Relaxed structures from a DFT study of SiCl adsorbed on Rh(111)

They can include metastable forms and reference structures, such as a clean host or a free molecule. Learned potentials proposed many of the starting structures, and made any amorphous part.

A slab (ClRh64Si), relaxed in rev-vdW-DF2 with the first 32 atoms held:
66
Lattice="10.7803 0 0 -5.3901 9.336 0 0 0 22.5" pbc="T T F"
Rh 0 1.556 6
Rh 2.695 1.556 6
Rh 5.39 1.556 6
Rh 8.085 1.556 6
Rh -1.347 3.89 6
Rh 1.347 3.89 6
Rh 4.043 3.89 6
Rh 6.738 3.89 6
Rh -2.695 6.224 6
Rh 0 6.224 6
Rh 2.695 6.224 6
Rh 5.39 6.224 6
Rh -4.043 8.558 6
Rh -1.348 8.558 6
Rh 1.348 8.558 6
Rh 4.043 8.558 6
Rh 1.347 0.778 8.2
Rh 4.043 0.778 8.2
Rh 6.738 0.778 8.2
Rh 9.433 0.778 8.2
Rh 0 3.112 8.2
Rh 2.695 3.112 8.2
Rh 5.39 3.112 8.2
Rh 8.085 3.112 8.2
Rh -1.347 5.446 8.2
Rh 1.347 5.446 8.2
Rh 4.043 5.446 8.2
Rh 6.738 5.446 8.2
Rh -2.695 7.78 8.2
Rh 0 7.78 8.2
Rh 2.695 7.78 8.2
Rh 5.39 7.78 8.2
Rh 2.69 0.001 10.365
Rh 5.384 0.004 10.368
Rh 8.08 0.01 10.37
Rh 10.775 0.003 10.37
Rh 1.34 2.338 10.365
Rh 4.04 2.338 10.365
Rh 6.742 2.342 10.37
Rh 9.421 2.341 10.365
Rh -0.012 4.675 10.365
Rh 2.69 4.671 10.37
Rh 5.394 4.675 10.366
Rh 8.079 4.672 10.385
Rh -1.352 6.994 10.37
Rh 1.336 7.002 10.37
Rh 4.044 7.001 10.37
Rh 6.733 6.995 10.366
Rh 8.077 1.54 12.537
Rh -0.005 1.55 12.537
Rh 2.688 1.56 12.527
Rh 5.375 1.554 12.536
Rh 1.35 3.897 12.537
Rh 4.025 3.892 12.536
Rh 0.01 6.239 12.537
Rh 2.684 6.228 12.534
Rh 5.358 6.243 12.536
Rh -4.053 8.573 12.536
Rh -1.353 8.572 12.536
Rh 1.342 8.561 12.531
Rh 4.033 8.566 12.534
Rh -1.28 3.851 12.596
Rh 6.658 3.858 12.597
Rh -2.707 6.309 12.597
Si 8.083 4.669 14.205
Cl -2.692 4.665 16.254

A slab (ClRh64Si), relaxed in rev-vdW-DF2 with the first 32 atoms held:
66
Lattice="10.7803 0 0 -5.3901 9.336 0 0 0 22.5" pbc="T T F"
Rh 0 1.556 6
Rh 2.695 1.556 6
Rh 5.39 1.556 6
Rh 8.085 1.556 6
Rh -1.347 3.89 6
Rh 1.347 3.89 6
Rh 4.043 3.89 6
Rh 6.738 3.89 6
Rh -2.695 6.224 6
Rh 0 6.224 6
Rh 2.695 6.224 6
Rh 5.39 6.224 6
Rh -4.043 8.558 6
Rh -1.348 8.558 6
Rh 1.348 8.558 6
Rh 4.043 8.558 6
Rh 1.347 0.778 8.2
Rh 4.043 0.778 8.2
Rh 6.738 0.778 8.2
Rh 9.433 0.778 8.2
Rh 0 3.112 8.2
Rh 2.695 3.112 8.2
Rh 5.39 3.112 8.2
Rh 8.085 3.112 8.2
Rh -1.347 5.446 8.2
Rh 1.347 5.446 8.2
Rh 4.043 5.446 8.2
Rh 6.738 5.446 8.2
Rh -2.695 7.78 8.2
Rh 0 7.78 8.2
Rh 2.695 7.78 8.2
Rh 5.39 7.78 8.2
Rh 2.685 0.006 10.351
Rh 8.083 0.005 10.355
Rh 10.776 0.003 10.37
Rh 1.343 2.337 10.37
Rh 4.042 2.331 10.368
Rh 6.73 2.331 10.37
Rh 9.428 2.337 10.369
Rh -2.696 4.677 10.37
Rh -0.005 4.667 10.354
Rh 2.686 4.676 10.369
Rh 5.384 4.672 10.362
Rh -4.04 7.004 10.368
Rh -1.344 7.01 10.382
Rh 1.337 7.008 10.377
Rh 4.031 7.006 10.369
Rh -0.005 9.33 10.381
Rh -0.009 1.562 12.534
Rh 2.685 1.565 12.53
Rh 5.38 1.584 12.548
Rh 8.08 1.562 12.53
Rh -1.355 3.892 12.53
Rh 1.339 3.892 12.531
Rh 4.036 3.894 12.528
Rh 6.73 3.895 12.529
Rh -2.725 6.219 12.548
Rh 2.708 6.217 12.547
Rh 5.384 6.228 12.528
Rh -4.055 8.563 12.53
Rh 4.037 8.564 12.531
Rh -0.003 6.174 12.607
Rh -1.41 8.594 12.612
Rh 1.389 8.586 12.609
Si -0.015 7.788 14.248
Cl -0.019 7.788 16.295
